Relaxed structures: Im-3m Nb(110) on P63/mmc MgMoN2(10-10)

8 cells of Nb(110) on 2 of MgMoN2(10-10), with [1-1-1] along [1-210]; the film is strained by +2.9% and −3.3% in the plane and +0.0% along its normal. The learned potential PET-MAD placed the film on the substrate, for up to three pairs of terminations. DFT then relaxed up to 6 Å on each side of the interface, with the rest of the substrate held and the rest of the film rigid, and the same atoms of each slab alone.

The interface (Mg36Mo36N72Nb40), relaxed in r2SCAN+rVV10:
184
Lattice="2.9063 0 0 0 21.0089 0 0 0 48" pbc="T T F"
Mo 2.902 7.877 6.976
Mo 2.902 18.382 6.976
N 1.452 6.571 7.601
N 1.452 9.183 7.604
N 1.452 17.076 7.601
N 1.452 19.687 7.604
Mg 0 0.058 8.429
Mg 2.906 5.196 8.43
Mg 0 10.562 8.429
Mg 2.906 15.701 8.43
N 1.452 1.326 9.274
N 1.452 3.925 9.274
Mo 1.453 7.878 9.327
N 1.452 11.83 9.274
N 1.452 14.43 9.274
Mo 1.453 18.382 9.327
Mo 0.003 2.626 10.044
Mo 0.003 13.13 10.044
N 2.906 6.595 10.139
N 0 9.161 10.139
N 2.906 17.099 10.139
N 0 19.665 10.139
Mg 1.454 0.024 10.943
Mg 1.453 5.229 10.943
Mg 1.454 10.529 10.943
Mg 1.453 15.733 10.943
N 0.001 1.36 11.79
N 0.001 3.893 11.789
Mo 0.001 7.878 11.8
N 0.001 11.864 11.79
N 0.001 14.398 11.789
Mo 0.001 18.382 11.8
Mo 1.453 2.626 12.618
N 1.453 6.586 12.618
N 1.453 9.171 12.618
Mo 1.453 13.131 12.618
N 1.453 17.09 12.618
N 1.453 19.675 12.618
Mg 0 0 13.457
Mg 0 5.252 13.457
Mg 0 10.505 13.457
Mg 0 15.757 13.457
N 1.453 1.334 14.296
N 1.453 3.919 14.296
Mo 1.453 7.878 14.296
N 1.453 11.838 14.296
N 1.453 14.423 14.296
Mo 1.453 18.383 14.296
Mo 0 2.626 15.135
N 0 6.586 15.135
N 0 9.171 15.135
Mo 0 13.131 15.135
N 0 17.09 15.135
N 0 19.675 15.135
Mg 1.453 0 15.974
Mg 1.453 5.252 15.974
Mg 1.453 10.505 15.974
Mg 1.453 15.757 15.974
N 0 1.334 16.813
N 0 3.919 16.813
Mo 0 7.878 16.813
N 0 11.838 16.813
N 0 14.423 16.813
Mo 0 18.383 16.813
Mo 1.453 2.626 17.652
N 1.453 6.586 17.652
N 1.453 9.171 17.652
Mo 1.453 13.131 17.652
N 1.453 17.09 17.652
N 1.453 19.675 17.652
Mg 0 0 18.491
Mg 0 5.252 18.491
Mg 0 10.505 18.491
Mg 0 15.757 18.491
N 1.453 1.334 19.33
N 1.453 3.919 19.33
Mo 1.453 7.878 19.33
N 1.453 11.838 19.33
N 1.453 14.423 19.33
Mo 1.453 18.383 19.33
Mo 0 2.626 20.169
N 0 6.586 20.169
N 0 9.171 20.169
Mo 0 13.131 20.169
N 0 17.09 20.169
N 0 19.675 20.169
Mg 1.453 0 21.008
Mg 1.453 5.252 21.008
Mg 1.453 10.505 21.008
Mg 1.453 15.757 21.008
N 0 1.334 21.847
N 0 3.919 21.847
Mo 0 7.878 21.847
N 0 11.838 21.847
N 0 14.423 21.847
Mo 0 18.383 21.847
Mo 1.453 2.626 22.686
N 1.453 6.586 22.686
N 1.453 9.171 22.686
Mo 1.453 13.131 22.686
N 1.453 17.09 22.686
N 1.453 19.675 22.686
Mg 0 0 23.525
Mg 0 5.252 23.525
Mg 0 10.505 23.525
Mg 0 15.757 23.525
N 1.461 1.343 24.365
N 1.461 3.912 24.365
Mo 1.453 7.878 24.361
N 1.445 11.845 24.365
N 1.445 14.414 24.366
Mo 1.453 18.383 24.358
Mo 0.014 2.629 25.203
N 0.003 6.6 25.194
N 2.903 9.157 25.194
Mo 2.892 13.128 25.203
N 2.903 17.104 25.191
N 0.003 19.662 25.19
Mg 1.439 15.767 26.047
Mg 1.467 20.999 26.046
Mg 1.467 5.268 26.057
Mg 1.439 10.489 26.057
N 0.025 1.355 26.88
N 0.025 3.903 26.884
Mo 0 7.878 26.905
N 2.881 11.854 26.885
N 2.881 14.401 26.881
Mo 0 18.383 26.897
Mo 1.488 2.632 27.697
N 1.472 6.584 27.662
N 1.434 9.172 27.662
Mo 1.417 13.125 27.698
N 1.434 17.088 27.653
N 1.472 19.678 27.652
Mg 0.039 5.433 28.633
Mg 2.866 10.324 28.633
Mg 2.866 15.925 28.593
Mg 0.04 20.843 28.59
N 1.501 1.26 29.439
N 1.406 14.497 29.44
N 1.499 4.014 29.489
N 1.406 11.742 29.49
Mo 0.021 2.622 30.114
Mo 2.884 13.135 30.116
Nb 1.661 0.166 31.387
Nb 1.254 15.591 31.388
Nb 1.611 5.068 31.467
Nb 1.29 10.689 31.466
Nb 1.433 18.379 31.452
Nb 2.9 7.877 31.581
Nb 0.748 2.54 32.506
Nb 2.149 13.217 32.508
Nb 2.462 17.172 33.895
Nb 0.429 19.597 33.895
Nb 0.897 6.657 33.997
Nb 1.995 9.097 33.998
Nb 2.685 4.099 34.322
Nb 0.206 11.655 34.321
Nb 1.699 1.127 34.367
Nb 1.184 14.633 34.366
Nb 2.534 -0.001 36.508
Nb 0.718 2.626 36.508
Nb 1.807 5.252 36.508
Nb 2.897 7.878 36.508
Nb 1.081 10.504 36.508
Nb 2.171 13.13 36.508
Nb 0.354 15.756 36.508
Nb 1.444 18.382 36.508
Nb 1.627 1.314 38.846
Nb 2.716 3.94 38.846
Nb 0.9 6.566 38.846
Nb 1.99 9.192 38.846
Nb 0.173 11.819 38.846
Nb 1.263 14.445 38.846
Nb 2.353 17.071 38.846
Nb 0.537 19.697 38.846
Nb 2.535 0 41.076
Nb 0.718 2.626 41.076
Nb 1.808 5.252 41.076
Nb 2.898 7.878 41.076
Nb 1.082 10.504 41.076
Nb 2.172 13.13 41.076
Nb 0.355 15.757 41.076
Nb 1.445 18.383 41.076

The strained slab of Im-3m Nb(110) alone (Nb40), relaxed in r2SCAN+rVV10:
40
Lattice="2.9063 0 0 0 21.0089 0 0 0 22.4" pbc="T T F"
Nb 2.532 0 6.61
Nb 0.715 2.626 6.61
Nb 1.803 5.251 6.609
Nb 2.894 7.878 6.61
Nb 1.078 10.505 6.609
Nb 2.166 13.13 6.61
Nb 0.35 15.756 6.61
Nb 1.44 18.382 6.61
Nb 1.623 1.312 8.854
Nb 2.713 3.938 8.854
Nb 0.896 6.564 8.854
Nb 1.986 9.191 8.854
Nb 0.169 11.816 8.854
Nb 1.259 14.442 8.854
Nb 2.349 17.069 8.854
Nb 0.533 19.695 8.854
Nb 0.715 2.624 11.203
Nb 1.805 5.25 11.203
Nb 2.895 7.876 11.203
Nb 1.078 10.502 11.203
Nb 2.168 13.129 11.203
Nb 0.352 15.755 11.203
Nb 1.442 18.381 11.203
Nb 2.531 21.007 11.203
Nb 1.624 1.312 13.541
Nb 2.714 3.939 13.541
Nb 0.897 6.565 13.541
Nb 1.987 9.191 13.541
Nb 0.171 11.817 13.541
Nb 1.261 14.443 13.541
Nb 2.351 17.069 13.541
Nb 0.534 19.695 13.541
Nb 2.532 -0.002 15.77
Nb 0.716 2.624 15.77
Nb 1.806 5.251 15.77
Nb 2.896 7.877 15.77
Nb 1.079 10.503 15.77
Nb 2.169 13.129 15.77
Nb 0.353 15.755 15.77
Nb 1.442 18.381 15.77
